Relaxed structures from a DFT study of the reaction Si-CH3 + NH3 → Si-NH2 + CH4 of one molecule with one Si-CH3 bond in organosilicate glass (SiCOH) with two methyl groups to three Si (modelled as Si27C18O45H54)

They can include metastable forms, forms that only their symmetry keeps from distorting, and reference structures, such as a clean host or a free molecule. Many lattices were held, and may come from another functional. Learned potentials proposed many of the starting structures, and made any amorphous part.

A cell of the film with the gas or its products, at a minimum along the reaction's path (18 C, 57 H, 1 N, 45 O and 27 Si atoms), relaxed in r2SCAN+rVV10:
148
Lattice="12.1381 -0.1756 0.0355 -0.1779 12.2876 0.3125 0.0369 0.3095 12.2571" pbc="T T T"
O 1.172 7.312 0.227
H 9.22 3.128 0.522
C 4.171 10.435 0.533
H 3.712 9.442 0.621
C 9.789 2.216 0.717
H 9.081 1.396 0.887
H 11.626 4.506 0.858
H 5.201 10.372 0.895
O 1.672 11.663 0.929
Si 10.537 9.257 1.048
O 3.96 0.888 1.056
O 6.986 4.364 1.066
C 11.108 5.443 1.069
Si 5.368 1.644 1.244
O 4.557 6.644 1.221
H 8.199 9.992 1.24
O 11.268 10.706 1.232
Si 0.134 6.974 1.439
Si 3.183 11.66 1.485
H 8.375 8.262 1.572
O 6.502 0.563 1.699
H 10.336 2.376 1.651
C 8.837 9.244 1.719
O 11.434 8.147 1.813
H 10.413 5.274 1.897
O 5.31 2.821 2.367
Si 6.437 4.006 2.581
O 1.018 6.607 2.756
Si 4.882 6.631 2.796
H 8.838 9.446 2.794
H 11.955 3.811 3.093
O 3.149 11.333 3.078
H 11.658 -0.057 3.216
O 5.691 5.302 3.207
O 5.789 7.926 3.16
O 6.326 10.495 3.156
H 8.266 2.558 3.324
Si 6.761 12.048 3.346
O 2.146 8.936 3.376
O 8.37 12.147 3.502
O 3.507 6.668 3.64
C 7.802 3.485 3.675
H 8.595 4.239 3.722
Si 2.048 7.355 3.749
H 1.436 1.15 3.756
H 11.124 10.529 3.805
H 11.035 2.721 3.898
N 11.294 3.708 3.861
H 1.739 2.878 4.022
Si 5.832 9.251 4.074
Si 2.921 10.142 4.138
O 6.216 0.367 4.348
C 11.081 11.522 4.26
H 2.982 1.687 4.408
C 1.902 1.876 4.428
H 10.718 6.088 4.393
H 7.44 3.306 4.691
H 11.823 3.891 4.715
O 4.357 9.578 4.652
Si 9.381 11.957 4.78
H 10.703 7.802 4.881
H 11.741 11.509 5.134
C 10.792 6.771 5.244
O 9.518 1.08 5.287
O 1.531 7.236 5.263
O 6.834 9.057 5.324
O 2.113 10.665 5.431
O 8.805 10.758 5.718
Si 5.807 0.192 5.922
H 9.941 6.574 5.905
H 9.864 4.058 6.044
Si 0.238 6.745 6.118
Si 1.3 1.745 6.166
O 4.049 12.176 6.32
O 11.828 1.643 6.364
H 5.658 2.586 6.377
Si 7.529 10.05 6.429
O 0.528 5.177 6.494
Si 10.232 1.702 6.619
H 3.666 5.514 6.574
O 1.774 0.333 6.828
O 6.453 11.207 6.848
Si 2.662 11.454 6.766
C 6.152 1.734 6.856
H 7.224 1.936 6.916
C 9.708 3.437 6.931
O 1.942 2.976 7.019
H 8.655 3.509 7.219
Si 1.631 4.492 7.499
O 0.224 7.656 7.459
H 8.855 8.372 7.545
C 3.196 5.461 7.562
H 10.311 3.852 7.747
O 9.8 0.745 7.856
H 5.758 1.649 7.874
H 3.009 6.485 7.904
C 8.058 9.05 7.866
H 3.546 9.473 7.894
H 7.228 8.448 8.245
C 2.909 10.317 8.18
H 3.907 4.999 8.257
H 1.955 9.921 8.536
H 8.451 9.666 8.679
H 9.793 6.623 8.761
O 0.9 4.447 8.949
H 3.385 10.839 9.016
Si 12.001 7.657 9.057
O 11.676 9.242 9.291
Si 9.521 0.344 9.395
H 7.024 11.856 9.395
C 10.556 6.618 9.547
H 7.095 4.104 9.556
H 10.846 5.577 9.723
C 7.727 0.223 9.786
H 7.244 1.205 9.765
O 1.209 7.479 9.858
H 2.087 1.775 10.027
O 10.018 11.173 9.957
H 3.352 3.005 10.204
H 6.378 7.68 10.216
O 10.213 1.458 10.35
Si 1.142 3.99 10.489
C 7.609 4.243 10.514
H 8.119 5.212 10.478
H 10.093 7.015 10.456
Si 11.175 10.19 10.488
C 2.394 2.654 10.605
H 8.371 3.463 10.598
O 11.816 3.402 11.107
O 3.456 7.189 11.136
O 0.256 11.259 11.076
H 7.417 12.107 11.109
Si 1.87 6.891 11.201
O 1.622 5.299 11.332
C 6.222 7.818 11.291
H 6.026 8.879 11.472
Si 10.99 2.103 11.618
H 2.564 2.346 11.64
O 5.137 5.19 11.557
O 10.575 9.258 11.689
H 4.223 11.007 11.727
H 7.157 7.556 11.8
Si 6.388 4.19 11.885
Si 4.834 6.766 11.88
O 5.837 2.658 12.097
O 12.104 1.054 12.161
H 10.565 6.001 12.431
Si 0.251 11.986 12.54

A cell of the film with the gas or its products, at a minimum along the reaction's path (18 C, 57 H, 1 N, 45 O and 27 Si atoms), relaxed in r2SCAN+rVV10:
148
Lattice="12.1381 -0.1756 0.0355 -0.1779 12.2876 0.3125 0.0369 0.3095 12.2571" pbc="T T T"
O 11.515 0.422 0.055
H 9.204 3.346 0.22
C 4.199 10.959 0.345
H 8.711 1.671 0.524
C 9.569 2.351 0.479
H 10.919 4.864 0.453
O 1.661 12.113 0.694
H 5.193 10.824 0.78
O 7 4.661 0.896
Si 10.614 9.187 1.045
O 3.834 1.323 1.095
O 4.435 6.875 1.118
Si 5.28 2.024 1.183
O 11.784 10.31 1.314
H 0.081 4.352 1.389
C 11.472 4.975 1.389
Si 0.116 6.803 1.449
Si 3.132 12.063 1.357
H 9.992 2.41 1.487
H 8.235 8.918 1.523
H 8.69 10.627 1.489
O 6.374 0.888 1.565
O 11.107 7.768 1.642
C 9.015 9.633 1.809
H 10.766 4.827 2.212
H 10.963 -0.078 2.304
O 5.344 3.198 2.304
Si 6.492 4.371 2.438
O 1.096 6.85 2.737
Si 4.875 6.956 2.664
Si 6.853 0.127 2.904
O 5.768 8.293 2.882
H 9.079 9.643 2.901
O 3.029 11.57 2.895
O 6.424 10.829 2.978
O 8.421 0.452 3.084
O 5.777 5.684 3.061
H 8.39 2.994 3.212
O 2.108 9.182 3.439
C 7.893 3.916 3.524
H 8.63 4.728 3.524
O 3.574 6.99 3.622
N 10.789 12.019 3.611
Si 2.077 7.593 3.768
H 11.433 11.274 3.836
H 0.923 1.128 3.938
Si 5.882 9.574 3.85
Si 2.943 10.438 4.032
H 1.102 2.877 4.139
Si 9.561 0.026 4.175
O 6.02 0.604 4.205
H 2.53 1.836 4.224
H 10.893 5.817 4.308
C 1.467 1.901 4.485
H 10.763 7.567 4.503
O 4.427 9.935 4.453
H 7.548 3.784 4.554
C 10.865 6.623 5.048
O 6.883 9.294 5.085
O 9.684 1.267 5.214
O 1.541 7.371 5.272
O 8.865 11.002 5.294
O 2.247 11.017 5.355
H 9.967 6.487 5.66
H 11.163 9.702 5.674
Si 5.881 0.43 5.83
H 11.778 11.354 5.959
H 10.083 4.139 6.127
Si 0.242 6.769 6.059
Si 7.662 10.297 6.127
O 4.348 0.108 6.185
Si 1.232 1.78 6.305
H 7.352 2.311 6.319
H 5.641 2.779 6.415
C 11.531 10.402 6.426
O 0.593 5.24 6.487
O 6.626 11.457 6.617
Si 10.204 1.762 6.674
C 6.365 1.993 6.657
O 11.808 1.603 6.774
H 3.714 5.519 6.832
Si 2.777 11.618 6.785
H 0.284 10.169 6.855
O 1.876 0.433 6.957
O 1.98 3.047 7.003
C 9.77 3.525 6.975
H 8.705 3.693 7.155
H 9.021 8.57 7.151
H 10.764 10.558 7.183
O 0.016 7.663 7.394
Si 1.604 4.522 7.549
C 8.268 9.275 7.52
H 6.395 1.874 7.744
H 3.736 9.559 7.684
O 9.485 0.784 7.764
C 3.148 5.506 7.77
H 10.326 3.87 7.854
H 7.441 8.699 7.947
H 2.927 6.541 8.046
C 3.007 10.297 8.039
H 2.072 9.773 8.257
H 8.727 9.87 8.313
H 3.792 5.084 8.55
O 0.754 4.354 8.938
H 9.516 6.919 8.992
Si 11.874 7.627 9.014
H 3.377 10.716 8.981
Si 9.449 0.359 9.324
O 11.667 9.213 9.323
H 6.938 4.271 9.401
H 10.596 5.583 9.444
C 10.411 6.655 9.565
H 6.983 11.761 9.55
O 1.079 7.32 9.744
H 3.38 2.971 9.824
O 10.06 11.23 9.787
H 2.152 1.698 9.867
H 7.182 1.089 9.972
H 6.101 8.136 10.082
O 10.211 1.517 10.175
H 8.069 5.351 10.223
C 7.539 12.423 10.224
C 7.513 4.414 10.323
C 2.507 2.604 10.373
H 8.235 3.596 10.397
Si 1.181 3.87 10.436
Si 11.151 10.243 10.438
H 10.201 6.857 10.622
O 0.242 11.304 11.016
Si 1.762 6.814 11.107
O 3.293 7.317 11.053
O 11.992 3.133 11.223
O 1.676 5.203 11.244
C 5.995 8.218 11.169
H 7.525 11.975 11.225
H 2.835 2.339 11.38
O 5.14 5.51 11.41
H 5.744 9.255 11.407
Si 10.872 2.018 11.573
H 6.971 7.997 11.618
H 4.351 11.668 11.588
Si 6.35 4.476 11.741
O 10.481 9.412 11.67
Si 4.716 7.042 11.771
O 5.716 2.987 12.007
O 1.013 7.482 12.375
H 3.756 10.285 12.519
Si 0.245 11.934 12.521

A cell of the film after the reaction, with the volatile product taken out (17 C, 53 H, 1 N, 45 O and 27 Si atoms), relaxed in r2SCAN+rVV10:
143
Lattice="12.1381 -0.1756 0.0355 -0.1779 12.2876 0.3125 0.0369 0.3095 12.2571" pbc="T T T"
H 10.776 5.239 0.176
C 4.348 10.659 0.404
H 9.245 3.243 0.511
H 3.889 9.664 0.454
O 1.832 11.877 0.64
C 9.79 2.313 0.684
H 9.058 1.513 0.842
H 5.358 10.593 0.819
O 4.074 1.098 0.939
Si 10.592 9.374 0.919
O 7.069 4.593 0.985
C 11.307 5.268 1.131
O 4.592 6.85 1.115
Si 5.472 1.86 1.163
H 11.959 4.392 1.169
O 11.57 10.668 1.198
Si 0.134 6.985 1.31
H 8.455 10.526 1.27
Si 3.298 11.867 1.309
H 8.273 8.769 1.375
H 10.353 2.428 1.616
O 11.268 8.063 1.577
C 8.926 9.609 1.633
O 6.599 0.799 1.672
H 10.562 5.179 1.93
O 5.373 3.055 2.263
Si 6.492 4.242 2.489
O 1.067 6.808 2.627
Si 4.918 6.858 2.69
H 8.976 9.668 2.724
O 3.161 11.523 2.89
Si 7.014 -0.013 3.007
O 5.81 8.167 3.044
O 5.746 5.54 3.108
O 6.364 10.735 3.115
H 11.091 11.393 3.143
O 8.622 0.05 3.166
H 8.395 2.864 3.216
O 2.152 9.131 3.23
O 3.545 6.889 3.537
C 7.84 3.719 3.612
Si 2.074 7.556 3.631
H 8.547 4.54 3.776
H 0.508 1.299 3.874
H 2.129 2.022 3.985
Si 5.838 9.474 3.988
Si 2.921 10.353 3.967
H 0.694 3.052 4.097
N 10.883 11.452 4.133
H 10.846 6.121 4.201
O 6.313 0.612 4.325
C 1.103 2.071 4.37
O 4.345 9.799 4.523
H 7.433 3.425 4.584
H 10.71 7.829 4.645
H 11.648 11.117 4.707
Si 9.439 12.05 4.746
C 10.841 6.817 5.046
O 1.544 7.435 5.143
O 2.076 10.899 5.228
O 9.744 1.158 5.256
O 6.806 9.251 5.258
H 9.972 6.586 5.671
O 8.755 10.967 5.749
O 4.194 0.128 5.799
Si 5.785 0.396 5.859
H 10.13 4.163 5.883
Si 0.262 6.878 5.981
Si 1.097 1.883 6.201
H 5.667 2.776 6.412
O 0.59 5.332 6.376
Si 7.464 10.236 6.397
H 3.727 5.597 6.575
Si 2.656 11.652 6.574
O 1.749 0.479 6.695
Si 10.146 1.853 6.671
C 9.661 3.626 6.712
H 8.581 3.784 6.658
O 6.355 11.369 6.797
O 11.746 1.736 6.885
C 6.096 1.886 6.886
O 1.957 3.103 6.857
H 7.162 2.047 7.065
O 0.151 7.793 7.315
Si 1.642 4.601 7.393
C 3.219 5.543 7.544
H 8.72 8.494 7.483
H 10.031 4.07 7.643
H 3.644 9.672 7.614
C 7.951 9.197 7.821
O 9.385 1.038 7.858
H 5.608 1.763 7.859
H 3.037 6.566 7.89
C 2.958 10.463 7.935
H 7.096 8.62 8.182
H 3.896 5.061 8.258
H 2.023 9.999 8.26
H 8.366 9.776 8.649
O 0.852 4.499 8.813
H 3.398 10.967 8.803
H 9.702 6.957 8.914
Si 12.021 7.779 8.935
O 11.742 9.365 9.196
Si 9.413 0.438 9.36
H 7.184 4.289 9.475
H 10.825 5.694 9.455
C 10.597 6.763 9.515
H 6.971 11.781 9.519
O 1.255 7.546 9.672
O 10.089 11.337 9.655
H 2.049 1.818 9.902
H 7.141 1.047 10.062
H 3.316 3.049 10.058
H 6.339 7.802 10.061
C 7.515 12.398 10.243
O 10.144 1.5 10.343
Si 1.104 4.04 10.35
Si 11.194 10.373 10.319
C 7.695 4.474 10.428
H 8.165 5.461 10.366
C 2.359 2.705 10.467
H 8.486 3.726 10.529
H 10.352 7.012 10.553
O 0.263 11.439 10.925
O 11.793 3.437 10.993
Si 1.854 6.949 11.044
O 3.435 7.267 11.049
C 6.181 7.998 11.125
O 1.604 5.358 11.169
H 5.949 9.06 11.245
H 7.514 11.877 11.207
H 2.534 2.412 11.505
O 5.196 5.353 11.488
O 10.532 9.522 11.545
Si 10.963 2.169 11.571
H 7.127 7.8 11.643
H 4.457 11.246 11.604
Si 6.482 4.398 11.803
Si 4.839 6.923 11.777
O 5.981 2.85 12.019
O 12.05 1.107 12.149
O 1.125 7.668 12.299
Si 0.352 12.091 12.417

A cell of the film after the reaction, with the volatile product taken out (17 C, 53 H, 1 N, 45 O and 27 Si atoms), relaxed in r2SCAN+rVV10:
143
Lattice="12.1381 -0.1756 0.0355 -0.1779 12.2876 0.3125 0.0369 0.3095 12.2571" pbc="T T T"
H 10.774 5.244 0.203
C 4.341 10.67 0.41
H 9.251 3.276 0.513
H 3.876 9.678 0.458
O 1.833 11.904 0.645
C 9.78 2.335 0.683
H 9.035 1.544 0.824
H 5.35 10.6 0.825
O 4.082 1.11 0.949
Si 10.602 9.385 0.938
O 7.069 4.612 1
O 4.568 6.85 1.145
Si 5.482 1.867 1.173
H 11.959 4.399 1.196
C 11.307 5.275 1.157
O 11.581 10.678 1.214
Si 0.137 6.992 1.333
H 8.463 10.536 1.284
Si 3.297 11.883 1.317
H 8.284 8.778 1.396
H 10.335 2.433 1.621
O 11.276 8.073 1.598
O 6.609 0.801 1.671
C 8.936 9.621 1.652
H 10.564 5.188 1.958
O 5.39 3.056 2.281
Si 6.499 4.253 2.505
O 1.07 6.812 2.649
Si 4.909 6.859 2.718
H 8.984 9.686 2.743
O 3.156 11.534 2.897
Si 7.016 -0.012 3.008
O 5.741 5.542 3.13
O 5.804 8.169 3.061
O 6.367 10.736 3.112
O 8.624 0.051 3.177
H 8.435 2.911 3.21
O 2.158 9.137 3.242
H 11.101 11.411 3.173
C 7.856 3.743 3.622
O 3.542 6.893 3.576
Si 2.073 7.565 3.654
H 8.54 4.579 3.804
H 0.49 1.342 3.873
H 2.131 2.015 3.99
Si 5.839 9.483 3.995
Si 2.922 10.365 3.975
H 0.728 3.089 4.103
H 10.831 6.15 4.218
N 10.887 11.47 4.161
O 6.305 0.612 4.32
C 1.106 2.095 4.372
O 4.348 9.818 4.532
H 7.457 3.419 4.588
H 10.697 7.856 4.672
H 11.65 11.14 4.74
Si 9.435 12.062 4.763
C 10.827 6.841 5.066
O 1.531 7.458 5.163
O 2.074 10.909 5.236
O 9.726 1.176 5.267
O 6.808 9.264 5.265
H 9.959 6.608 5.692
O 4.188 0.146 5.804
O 8.754 10.981 5.769
Si 5.78 0.407 5.857
H 10.113 4.178 5.898
Si 0.25 6.895 5.998
Si 1.092 1.9 6.203
H 5.658 2.789 6.399
O 0.578 5.346 6.382
Si 7.458 10.249 6.408
H 3.712 5.615 6.567
Si 2.651 11.668 6.58
O 1.741 0.494 6.695
Si 10.138 1.866 6.681
C 9.655 3.64 6.733
H 8.575 3.802 6.697
O 6.347 11.382 6.801
O 11.739 1.751 6.882
C 6.098 1.904 6.871
O 1.949 3.119 6.866
H 7.165 2.071 7.033
O 0.142 7.801 7.339
Si 1.633 4.618 7.398
C 3.209 5.563 7.539
H 8.718 8.517 7.513
H 3.651 9.698 7.626
H 10.042 4.081 7.659
C 7.934 9.21 7.837
O 9.387 1.044 7.868
H 5.626 1.784 7.853
H 3.027 6.587 7.883
C 2.956 10.482 7.944
H 7.08 8.62 8.181
H 3.891 5.085 8.252
H 2.023 10.009 8.263
H 8.326 9.792 8.675
O 0.848 4.519 8.821
H 3.385 10.99 8.814
H 9.698 6.981 8.948
Si 12.018 7.794 8.959
O 11.739 9.382 9.212
Si 9.412 0.456 9.374
H 7.161 4.308 9.489
H 10.817 5.712 9.486
C 10.594 6.782 9.547
H 6.951 11.842 9.539
O 1.255 7.566 9.693
O 10.076 11.347 9.68
H 2.044 1.83 9.902
C 7.692 0.15 9.954
H 3.315 3.059 10.036
H 7.157 1.093 10.109
H 6.356 7.826 10.115
O 10.156 1.52 10.345
Si 11.19 10.388 10.336
Si 1.11 4.056 10.356
C 7.68 4.505 10.434
H 8.135 5.498 10.363
C 2.364 2.718 10.46
H 8.484 3.769 10.529
H 10.354 7.033 10.586
O 0.257 11.461 10.938
O 11.804 3.454 11.01
Si 1.858 6.963 11.06
O 3.438 7.29 11.066
O 1.619 5.37 11.176
C 6.187 8.011 11.18
H 7.513 11.9 11.222
H 5.958 9.073 11.307
H 2.553 2.428 11.497
O 5.186 5.366 11.513
Si 10.964 2.188 11.581
O 10.54 9.531 11.565
H 4.451 11.26 11.61
H 7.126 7.803 11.706
Si 6.479 4.417 11.819
Si 4.833 6.936 11.807
O 5.987 2.865 12.031
O 12.041 1.122 12.17
O 1.128 7.67 12.321
Si 0.35 12.11 12.431

A cell of the film after the gas was taken out (18 C, 54 H, 45 O and 27 Si atoms), relaxed in r2SCAN+rVV10:
144
Lattice="12.1381 -0.1756 0.0355 -0.1779 12.2876 0.3125 0.0369 0.3095 12.2571" pbc="T T T"
H 10.799 5.048 0.313
C 4.371 10.557 0.538
H 9.233 3.107 0.595
H 3.913 9.561 0.582
O 1.861 11.777 0.683
C 9.771 2.173 0.776
H 9.035 1.375 0.921
Si 10.614 9.234 0.986
H 5.375 10.495 0.963
O 4.065 0.998 1.063
O 7.062 4.491 1.071
O 4.597 6.755 1.21
Si 5.467 1.756 1.264
H 11.993 4.236 1.324
C 11.325 5.099 1.271
H 8.547 10.513 1.316
O 11.665 10.457 1.26
Si 0.114 6.842 1.43
H 8.25 8.768 1.369
Si 3.295 11.764 1.415
O 6.599 0.689 1.745
H 10.32 2.285 1.717
O 11.2 7.887 1.665
C 8.947 9.558 1.669
H 10.577 5.008 2.066
O 5.392 2.944 2.374
Si 6.502 4.143 2.582
O 1.049 6.707 2.75
Si 4.919 6.755 2.785
H 8.954 9.588 2.762
O 3.105 11.421 2.993
O 5.82 8.057 3.141
O 5.743 5.434 3.2
O 6.386 10.623 3.187
O 8.616 -0.035 3.255
H 8.451 2.819 3.287
O 2.137 9.023 3.368
Si 6.834 12.168 3.396
H 11.48 12.026 3.494
O 3.544 6.788 3.628
C 7.867 3.648 3.697
Si 2.071 7.445 3.746
H 1.169 1.077 3.91
H 8.544 4.492 3.871
H 11.007 10.386 3.92
H 0.784 2.801 4.106
Si 5.849 9.373 4.07
Si 2.916 10.252 4.082
H 2.452 2.234 4.27
H 10.852 5.947 4.324
C 11.071 11.411 4.299
O 6.287 0.496 4.392
C 1.406 1.978 4.478
O 4.36 9.713 4.597
H 7.476 3.327 4.667
H 10.743 7.668 4.717
Si 9.431 12.003 4.849
C 10.857 6.666 5.148
H 11.782 11.399 5.132
O 9.672 1.134 5.331
O 1.56 7.294 5.262
O 6.812 9.155 5.346
O 2.12 10.784 5.376
H 9.983 6.47 5.778
O 8.767 10.866 5.807
Si 5.806 0.306 5.944
H 10.135 4.11 6.014
Si 0.276 6.733 6.091
Si 1.188 1.774 6.298
O 4.038 12.331 6.252
H 5.693 2.692 6.469
O 0.608 5.189 6.49
Si 7.48 10.141 6.476
Si 10.178 1.782 6.738
Si 2.694 11.541 6.717
O 1.78 0.362 6.845
O 11.784 1.637 6.83
H 3.74 5.49 6.761
C 6.15 1.812 6.935
C 9.712 3.556 6.856
H 8.631 3.718 6.869
O 6.387 11.285 6.883
O 1.992 2.987 7.032
H 7.221 1.985 7.061
O 0.151 7.645 7.424
Si 1.645 4.486 7.541
H 8.731 8.391 7.56
C 3.204 5.454 7.716
H 3.73 9.586 7.748
H 10.138 3.977 7.774
O 9.472 0.932 7.93
H 5.709 1.7 7.932
C 7.978 9.11 7.901
H 2.999 6.483 8.028
C 3.024 10.356 8.077
H 7.122 8.549 8.287
H 2.103 9.863 8.401
H 3.867 5.001 8.463
H 8.417 9.695 8.713
O 0.824 4.38 8.944
H 3.453 10.866 8.946
H 9.685 6.848 9.021
Si 12.008 7.66 9.037
O 11.739 9.254 9.258
Si 9.44 0.34 9.434
H 6.974 11.755 9.537
H 7.148 4.15 9.566
H 10.804 5.586 9.572
C 10.578 6.656 9.624
O 1.232 7.432 9.794
O 10.078 11.217 9.756
H 2.062 1.702 10.007
H 7.174 1.009 10.102
H 3.327 2.936 10.135
H 6.295 7.705 10.132
C 7.523 12.346 10.279
O 10.174 1.394 10.424
H 8.119 5.355 10.422
Si 11.201 10.255 10.393
Si 1.115 3.918 10.476
C 7.665 4.363 10.509
C 2.38 2.591 10.564
H 8.468 3.629 10.619
H 10.335 6.913 10.661
O 0.271 11.33 10.984
O 11.824 3.298 11.149
Si 1.84 6.836 11.162
O 3.417 7.177 11.16
C 6.165 7.896 11.201
H 7.489 11.812 11.236
O 1.619 5.24 11.284
H 5.946 8.96 11.334
H 2.577 2.298 11.599
O 5.178 5.255 11.584
O 10.557 9.38 11.612
Si 10.97 2.028 11.685
H 7.121 7.684 11.695
H 4.49 11.144 11.738
Si 6.463 4.296 11.895
Si 4.828 6.827 11.871
O 5.955 2.752 12.116
O 12.02 0.938 12.275
O 1.103 7.536 12.421
Si 0.373 11.943 12.493

A cell of the film with the gas or its products, at a minimum along the reaction's path (18 C, 57 H, 1 N, 45 O and 27 Si atoms), relaxed in r2SCAN+rVV10:
148
Lattice="12.1381 -0.1756 0.0355 -0.1779 12.2876 0.3125 0.0369 0.3095 12.2571" pbc="T T T"
O 1.046 7.377 0.264
H 10.772 5.171 0.383
C 4.38 10.48 0.663
H 9.256 3.08 0.784
H 3.943 9.491 0.846
O 1.897 11.787 0.813
C 9.853 2.179 0.949
O 4.154 0.989 1.041
Si 10.572 9.385 0.971
H 5.415 10.467 1.016
H 9.168 1.346 1.138
O 7.097 4.52 1.193
O 4.859 6.918 1.25
H 8.176 8.981 1.248
Si 5.532 1.763 1.319
O 11.621 10.598 1.28
H 8.532 10.717 1.277
H 11.943 4.388 1.442
C 11.275 5.248 1.351
Si 0.052 7 1.502
Si 3.361 11.767 1.48
C 8.89 9.734 1.6
O 11.119 8.036 1.68
O 6.651 0.703 1.843
H 10.437 2.335 1.862
H 10.507 5.176 2.13
O 5.405 2.947 2.43
Si 6.484 4.166 2.681
H 8.865 9.72 2.692
Si 4.974 6.827 2.849
O 0.957 6.896 2.844
O 3.209 11.522 3.085
O 5.679 5.441 3.276
O 6.432 10.636 3.315
O 8.633 0.011 3.406
O 5.883 8.061 3.375
H 8.393 2.83 3.475
O 3.513 6.891 3.527
O 2.135 9.162 3.476
H 11.503 12.012 3.547
Si 6.856 12.191 3.509
C 7.827 3.695 3.833
Si 2.071 7.569 3.786
H 8.524 4.53 3.963
H 10.98 10.386 3.962
H 1.037 1.167 4.127
Si 5.876 9.422 4.236
Si 2.958 10.369 4.176
H 0.973 2.924 4.385
H 10.92 5.977 4.447
C 11.094 11.401 4.356
O 6.261 0.509 4.482
H 2.517 2.067 4.463
C 1.451 1.992 4.708
O 4.372 9.771 4.714
H 7.42 3.443 4.816
H 10.833 7.699 4.836
Si 9.487 12.03 4.964
H 11.828 11.351 5.166
C 10.95 6.699 5.268
O 1.656 7.343 5.325
O 9.783 1.155 5.449
O 6.803 9.264 5.546
O 2.175 10.96 5.452
H 10.093 6.511 5.922
O 8.839 10.899 5.939
H 10.319 4.122 5.979
Si 5.866 0.407 6.066
O 4.288 0.105 6.192
Si 0.39 6.771 6.177
Si 1.244 1.78 6.527
H 5.652 2.802 6.474
O 0.741 5.23 6.578
Si 7.534 10.242 6.64
H 7.302 2.239 6.844
C 9.862 3.642 6.848
H 8.79 3.854 6.835
Si 10.246 1.846 6.851
C 6.242 1.991 6.915
H 3.845 5.487 6.94
Si 2.752 11.568 6.863
O 6.503 11.444 7.048
O 1.858 0.377 7.082
O 11.836 1.626 7.051
O 2.037 3.005 7.259
O 0.284 7.686 7.509
H 10.294 4.101 7.745
Si 1.716 4.536 7.692
H 8.529 8.329 7.711
H 3.957 9.686 7.83
C 3.289 5.476 7.883
H 5.981 1.927 7.976
H 2.21 9.507 8.03
O 9.441 1.109 8.057
C 8.015 9.223 8.078
C 3.035 10.224 8.077
H 3.091 6.515 8.171
H 7.138 8.903 8.644
H 3.932 5.032 8.653
H 8.692 9.755 8.751
H 3.74 0.844 9.104
O 0.847 4.505 9.071
H 9.757 6.985 9.066
Si -0.04 7.921 9.073
H 3.109 10.6 9.102
O 11.848 9.346 9.289
Si 9.501 0.409 9.514
H 4.994 12.338 9.506
H 10.841 5.697 9.63
H 7.112 11.653 9.634
H 7.268 4.235 9.681
C 10.639 6.772 9.679
O 10.242 11.358 9.699
N 4.406 0.425 9.751
O 1.299 7.521 9.904
H 6.155 7.594 9.979
H 2.049 1.826 10.217
H 7.22 0.877 10.259
H 4.789 1.185 10.314
H 3.29 3.093 10.312
Si 11.303 10.37 10.399
C 7.628 12.258 10.386
O 10.173 1.428 10.578
Si 1.073 4.04 10.614
C 7.753 4.453 10.64
H 8.187 5.456 10.573
C 2.35 2.735 10.748
H 10.389 7.036 10.712
H 8.571 3.737 10.765
C 6.129 7.907 11.027
O 0.364 11.418 11.039
H 5.862 8.969 11.062
O 11.762 3.409 11.229
Si 1.838 6.934 11.303
O 3.423 7.197 11.346
H 7.657 11.686 11.32
H 7.139 7.796 11.436
O 1.539 5.355 11.451
O 10.575 9.525 11.594
O 5.228 5.29 11.698
Si 11.002 2.092 11.8
H 2.55 2.466 11.789
H 4.399 10.978 11.841
Si 4.897 6.88 11.923
Si 6.527 4.344 12.001
O 6.048 2.782 12.185
O 12.148 1.059 12.308
Si 0.432 12.031 12.549
